Relaxed surfaces of PbAsF9 (C2/c)

Miller indices refer to the conventional cell with roughly a = 11.5 Å, b = 4.9 Å, c = 22.9 Å, beta = 96.5°. A slab's termination, or an adsorbate's site, needn't be the most stable one. Unless it was free, the lattice is the bulk crystal's, which may come from another functional.

A (001) slab (4 As, 36 F and 4 Pb atoms), relaxed in r2SCAN+rVV10:
44
Lattice="4.8524 0 0 -2.4262 5.7437 0 0 0 35.419" pbc="T T F"
F -0.203 3.138 7.524
F 2.39 4.277 7.879
F 2.824 1.945 8.667
As -1.287 3.467 8.771
F -0.488 4.879 9.26
F -0.013 2.544 9.954
F 2.531 3.707 10.319
F 2.803 1.297 11.189
F 0.4 0.445 11.616
Pb 1.208 2.54 11.735
F 0.191 4.485 11.749
Pb 3.647 0.177 12.976
F 2.236 3.973 12.962
F -0.393 2.272 13.099
F 2.055 1.419 13.528
F -0.078 4.763 14.412
F 0.025 0.155 14.747
F 2.958 3.549 15.426
As -1.145 4.978 15.942
F 1.989 0.771 16.078
F 0.035 4.201 16.857
F 2.579 5.26 17.156
F 0.153 1.88 18.263
F 2.461 2.94 18.562
F 1.989 0.625 19.341
As 1.281 2.163 19.477
F 0.532 3.592 19.993
F 0.025 1.242 20.672
F 2.349 2.377 21.007
F -0.371 5.722 21.891
F 2.033 4.869 22.32
Pb 3.647 1.22 22.443
F -0.191 3.167 22.457
F 2.617 2.656 23.67
Pb -1.218 4.601 23.684
F 0.4 0.952 23.803
F 2.803 0.1 24.23
F 0.105 3.433 25.1
F 2.413 4.597 25.465
F 1.938 2.262 26.159
As 1.139 3.674 26.648
F 0.398 5.195 26.752
F -0.036 2.864 27.54
F 2.223 4.003 27.895

A (100) slab (8 As, 72 F and 8 Pb atoms), relaxed in r2SCAN+rVV10 with the first 36 atoms held:
88
Lattice="4.8524 0 0 0 22.4653 0 0 0 26.4722" pbc="T T F"
F 4.844 2.625 11.256
F 0.009 13.858 11.256
F 4.466 10.576 11.399
F 0.387 21.808 11.399
Pb 3.662 0.812 11.481
Pb 1.19 12.045 11.481
F 0.176 5.121 11.632
F 4.677 16.354 11.632
As 1.29 3.921 12.093
As 3.562 15.154 12.093
F 2.322 2.393 12.51
F 2.531 13.625 12.51
F 2.472 4.917 12.803
F 2.38 16.149 12.803
F 2.9 8.368 12.909
F 1.952 19.601 12.909
F 2.259 10.946 13.044
F 2.593 22.179 13.044
F 4.685 1 13.429
F 0.167 12.233 13.429
F 0.474 3.579 13.563
F 4.379 14.811 13.563
F 0.046 7.03 13.669
F 4.806 18.263 13.669
F 4.748 9.554 13.962
F 0.105 20.787 13.962
As 3.717 8.026 14.379
As 1.136 19.258 14.379
F 2.602 6.826 14.84
F 2.25 18.058 14.84
Pb 1.236 11.135 14.992
Pb 3.616 22.367 14.992
F 2.04 1.371 15.073
F 2.813 12.604 15.073
F 2.417 9.322 15.216
F 2.435 20.554 15.216
F 0.166 8.234 7.158
F 4.687 19.467 7.158
F 2.169 6.736 7.47
F 3.622 11.101 7.533
F 2.683 17.969 7.47
F 1.23 22.333 7.533
F 2.093 9.11 8.277
F 2.76 20.342 8.277
As 1.085 7.586 8.434
As 3.767 18.819 8.434
F 4.845 6.331 8.723
F 0.007 17.563 8.723
F 4.365 0.606 9.443
Pb 3.598 10.483 9.392
F 0.487 11.839 9.443
Pb 1.254 21.716 9.392
F 4.748 8.703 9.534
F 0.104 19.935 9.534
F 1.9 7.336 9.905
F 2.952 18.569 9.905
F 2.015 1.181 10.214
F 2.838 12.413 10.214
F 2.023 3.85 10.568
F 2.829 15.082 10.568
F 2.036 10.06 10.684
F 2.817 21.293 10.684
F 4.462 1.887 15.789
F 0.391 13.119 15.789
F 4.45 8.097 15.904
F 0.403 19.33 15.904
F 4.441 10.766 16.259
F 0.411 21.999 16.259
F 4.327 4.611 16.567
F 0.526 15.844 16.567
F 2.322 3.244 16.938
F 2.53 14.477 16.938
F 2.914 0.108 17.029
F 1.939 11.341 17.029
Pb 1.172 1.464 17.08
Pb 3.68 12.696 17.08
F 2.419 5.616 17.749
F 2.433 16.849 17.749
As 3.511 4.361 18.038
As 1.341 15.593 18.038
F 4.519 2.837 18.195
F 0.333 14.07 18.195
F 1.196 0.846 18.94
F 3.656 12.079 18.94
F 4.595 5.21 19.002
F 0.257 16.443 19.002
F 2.592 3.713 19.314
F 2.26 14.946 19.314

A (201) slab (8 As, 72 F and 8 Pb atoms), relaxed in r2SCAN+rVV10 with the first 42 atoms held:
88
Lattice="4.8524 0 0 -2.4262 23.87 0 0 0 27.7627" pbc="T T F"
F 2.472 5.556 11.367
F 0.387 11.304 11.401
Pb 3.662 9.858 11.672
As 1.29 6.692 11.82
F 2.82 14.699 11.77
F 2.9 2.179 12.089
F 2.825 12.012 12.088
F -0.009 8.151 12.323
F -0.176 16.178 12.527
F 2.593 22.172 12.507
F 0.176 5.637 12.554
F -0.167 23.513 12.574
F 0.009 13.665 12.758
F 2.028 9.803 12.993
F 1.952 19.636 12.992
F 2.033 7.117 13.311
As -1.29 15.123 13.261
Pb 1.19 11.958 13.409
F -0.387 10.511 13.68
F 2.38 16.259 13.713
F 0.105 21.04 13.732
F 2.531 13.738 14.031
F -0.046 18.518 14.049
F 4.466 0.396 14.083
Pb -1.236 22.82 14.354
F 2.033 3.791 14.452
As 1.136 19.655 14.501
F 2.028 1.104 14.77
F -0.474 15.141 14.771
F 2.435 21.113 15.005
F 0.176 5.271 15.209
F 2.259 11.264 15.189
F 2.25 18.599 15.236
F 0.167 12.606 15.256
F -0.009 2.757 15.44
F 2.9 8.728 15.674
F 0.398 22.766 15.675
As 1.29 4.215 15.943
F 0.393 20.079 15.993
Pb 3.662 1.05 16.091
F 2.472 5.351 16.395
F -2.04 23.474 16.362
F 1.305 20.938 7.173
F -0.087 18.137 7.568
F 2.803 16.683 8.206
F 2.793 19.179 8.426
F -0.45 22.126 8.84
As -1.012 17.776 8.951
Pb 1.288 20.822 9.13
F 4.471 1.626 9.154
F 2.066 22.881 9.407
F 0.116 16.661 9.534
F 3.557 9.946 9.715
F 2.662 3.135 9.825
F 0.138 19.159 9.77
F 2.431 0.659 10.149
F 0.45 6.713 10.347
F 3.016 17.859 10.435
F -1.99 20.727 10.481
As 3.727 2.091 10.609
Pb -1.173 22.844 10.77
F 0.066 3.195 11.045
F 2.271 8.068 11.091
F 0.457 21.49 11.059
F 4.72 0.705 11.374
F -0.132 10.202 16.389
F 2.271 2.84 16.672
F 0.066 7.712 16.717
F 2.883 13.288 16.704
Pb 1.253 11.934 16.993
As 3.727 8.817 17.154
F 0.436 14.051 17.282
F 0.59 16.919 17.328
F 0.45 4.195 17.416
F 2.431 10.249 17.614
F 2.662 7.773 17.938
F 3.557 0.962 18.048
F 2.564 15.618 17.993
F 2.542 18.116 18.229
F -0.36 11.896 18.355
F -0.381 9.282 18.609
Pb -1.138 13.956 18.633
As 1.414 17.002 18.812
F 1.976 12.652 18.923
F 0.367 15.598 19.337
F 0.376 18.095 19.556
F 2.34 16.64 20.195
F -1.121 13.84 20.59

A (10-1) slab (8 As, 72 F and 8 Pb atoms), relaxed in r2SCAN+rVV10 with the first 36 atoms held:
88
Lattice="4.8524 0 0 0 23.9262 0 0 0 24.307" pbc="T T F"
F 2.417 10.069 10.139
F 0.009 22.032 10.139
As 3.717 4.722 10.171
F 4.459 8.639 10.174
As 3.562 16.685 10.171
F 2.82 20.602 10.174
F 2.602 5.997 10.337
F 4.677 17.96 10.337
Pb 1.236 11.77 10.805
Pb 1.19 23.733 10.805
F 2.9 3.72 11.3
F 0.046 5.259 11.269
F 4.379 15.683 11.3
F 2.38 17.222 11.269
F 4.466 1.06 11.577
F 2.813 13.023 11.577
F 4.454 10.841 11.746
F 2.825 22.804 11.746
F 2.028 1.122 12.561
F 0.398 13.085 12.561
F 2.04 10.903 12.73
F 0.387 22.866 12.73
F 2.472 6.705 13.037
F 0.474 8.243 13.007
F 4.806 18.668 13.037
F 1.952 20.206 13.007
Pb 3.662 0.193 13.502
Pb 3.616 12.156 13.502
F 0.176 5.966 13.97
F 2.25 17.929 13.97
F 2.033 3.324 14.133
As 1.29 7.241 14.136
F 0.393 15.287 14.133
As 1.136 19.204 14.136
F 4.844 1.894 14.168
F 2.435 13.857 14.168
F 0.11 3.194 6.993
F 2.316 15.157 6.993
F 2.671 1.398 7.278
F 4.608 13.361 7.278
F 0.041 8.862 7.728
F 2.918 10.372 7.727
F 2.385 20.825 7.728
F 4.36 22.335 7.727
Pb 1.261 2.318 8.327
Pb 1.165 14.281 8.327
F 2.63 8.091 8.609
F 4.649 20.054 8.609
F 4.515 5.393 8.831
As 3.717 9.36 8.825
F 2.763 17.357 8.831
As 3.561 21.323 8.825
F 2.57 3.976 8.855
F 4.708 15.939 8.855
F 0.205 0.559 9.02
F 2.221 12.522 9.02
F 4.745 10.882 9.209
F 2.534 22.845 9.209
F 4.775 3.182 9.845
F 2.504 15.145 9.845
F 2.266 1.502 10.044
F 0.16 13.465 10.044
F 4.693 10.461 14.263
F 2.586 22.425 14.263
F 2.348 8.781 14.461
F 0.078 20.744 14.461
F 2.319 1.081 15.098
F 0.107 13.044 15.098
F 2.631 11.404 15.287
F 4.647 23.367 15.287
As 1.291 2.604 15.482
F 2.089 6.57 15.476
F 0.144 7.987 15.452
As 1.135 14.567 15.482
F 0.337 18.533 15.476
F 2.282 19.95 15.452
F 0.204 3.872 15.698
F 2.222 15.835 15.698
Pb 3.687 9.645 15.98
Pb 3.591 21.608 15.98
F 0.492 1.591 16.58
F 2.468 3.101 16.579
F 1.934 13.554 16.58
F 4.811 15.064 16.579
F 0.245 10.565 17.029
F 2.182 22.528 17.029
F 2.536 8.769 17.314
F 4.742 20.732 17.314

A (100) slab (12 As, 108 F and 12 Pb atoms), relaxed in r2SCAN+rVV10 with the first 60 atoms held:
132
Lattice="4.8524 0 0 0 22.4653 0 0 0 32.1713" pbc="T T F"
F 2.322 2.393 12.51
F 2.531 13.625 12.51
F 2.472 4.917 12.803
F 2.38 16.149 12.803
F 2.9 8.368 12.909
F 1.952 19.601 12.909
F 2.259 10.946 13.044
F 2.593 22.179 13.044
F 4.685 1 13.429
F 0.167 12.233 13.429
F 0.474 3.579 13.563
F 4.379 14.811 13.563
F 0.046 7.03 13.669
F 4.806 18.263 13.669
F 4.748 9.554 13.962
F 0.105 20.787 13.962
As 3.717 8.026 14.379
As 1.136 19.258 14.379
F 2.602 6.826 14.84
F 2.25 18.058 14.84
Pb 1.236 11.135 14.992
Pb 3.616 22.367 14.992
F 2.04 1.371 15.073
F 2.813 12.604 15.073
F 2.417 9.322 15.216
F 2.435 20.554 15.216
F 4.454 1.895 15.91
F 4.459 8.082 15.929
F 0.398 13.127 15.91
F 0.393 19.314 15.929
F 4.459 4.58 16.243
F 0.393 15.812 16.243
F 4.454 10.767 16.262
F 0.398 21.999 16.262
F 2.417 3.339 16.955
F 2.435 14.572 16.955
F 2.813 0.057 17.098
F 2.04 11.29 17.098
Pb 1.236 1.527 17.18
Pb 3.616 12.759 17.18
F 2.602 5.836 17.331
F 2.25 17.068 17.331
As 3.717 4.636 17.792
As 1.136 15.868 17.792
F 4.748 3.107 18.209
F 0.105 14.34 18.209
F 0.046 5.631 18.502
F 4.806 16.864 18.502
F 0.474 9.083 18.608
F 4.379 20.315 18.608
F 0.167 0.428 18.743
F 4.685 11.661 18.743
F 2.259 1.715 19.128
F 2.593 12.947 19.128
F 2.9 4.293 19.262
F 1.952 15.526 19.262
F 2.472 7.745 19.368
F 2.38 18.977 19.368
F 2.322 10.269 19.662
F 2.531 21.501 19.662
F 0.065 8.275 7.256
F 4.787 19.508 7.256
F 2.047 6.732 7.513
F 2.805 17.965 7.513
F 3.536 11.1 7.559
F 1.317 22.333 7.559
F 2.031 9.099 8.339
F 2.821 20.332 8.339
As 1.002 7.596 8.506
As 3.851 18.829 8.506
F 4.741 6.361 8.803
F 0.112 17.593 8.803
Pb 3.554 10.498 9.425
Pb 1.299 21.731 9.425
F 4.406 0.585 9.464
F 0.447 11.818 9.464
F 4.695 8.725 9.641
F 0.157 19.958 9.641
F 1.834 7.322 9.962
F 3.019 18.554 9.962
F 2.076 1.194 10.212
F 2.777 12.427 10.212
F 2.04 3.828 10.587
F 2.812 15.061 10.587
F 1.987 10.07 10.72
F 2.865 21.302 10.72
F 0.022 2.589 11.316
F 4.831 13.821 11.316
Pb 3.686 0.812 11.517
F 4.387 10.664 11.463
Pb 1.166 12.045 11.517
F 0.465 21.897 11.463
F 0.204 5.08 11.621
F 4.648 16.313 11.621
As 1.306 3.905 12.115
As 3.547 15.137 12.115
As 1.306 8.757 20.056
As 3.547 19.989 20.056
F 0.204 7.581 20.55
F 4.648 18.814 20.55
Pb 1.166 0.617 20.655
F 4.387 1.997 20.709
Pb 3.686 11.849 20.655
F 0.465 13.23 20.709
F 0.022 10.073 20.856
F 4.831 21.305 20.856
F 1.987 2.592 21.451
F 2.865 13.824 21.451
F 2.04 8.833 21.584
F 2.812 20.066 21.584
F 2.777 0.234 21.96
F 2.076 11.467 21.96
F 1.834 5.34 22.209
F 3.019 16.572 22.209
F 4.695 3.936 22.531
F 0.157 15.169 22.531
F 0.447 0.844 22.707
Pb 3.554 2.163 22.746
F 4.406 12.076 22.707
Pb 1.299 13.396 22.746
F 4.741 6.3 23.369
F 0.112 17.533 23.369
As 1.002 5.065 23.665
As 3.851 16.298 23.665
F 2.031 3.562 23.833
F 2.821 14.795 23.833
F 3.536 1.561 24.612
F 1.317 12.793 24.612
F 2.047 5.929 24.658
F 2.805 17.162 24.658
F 0.065 4.386 24.915
F 4.787 15.618 24.915
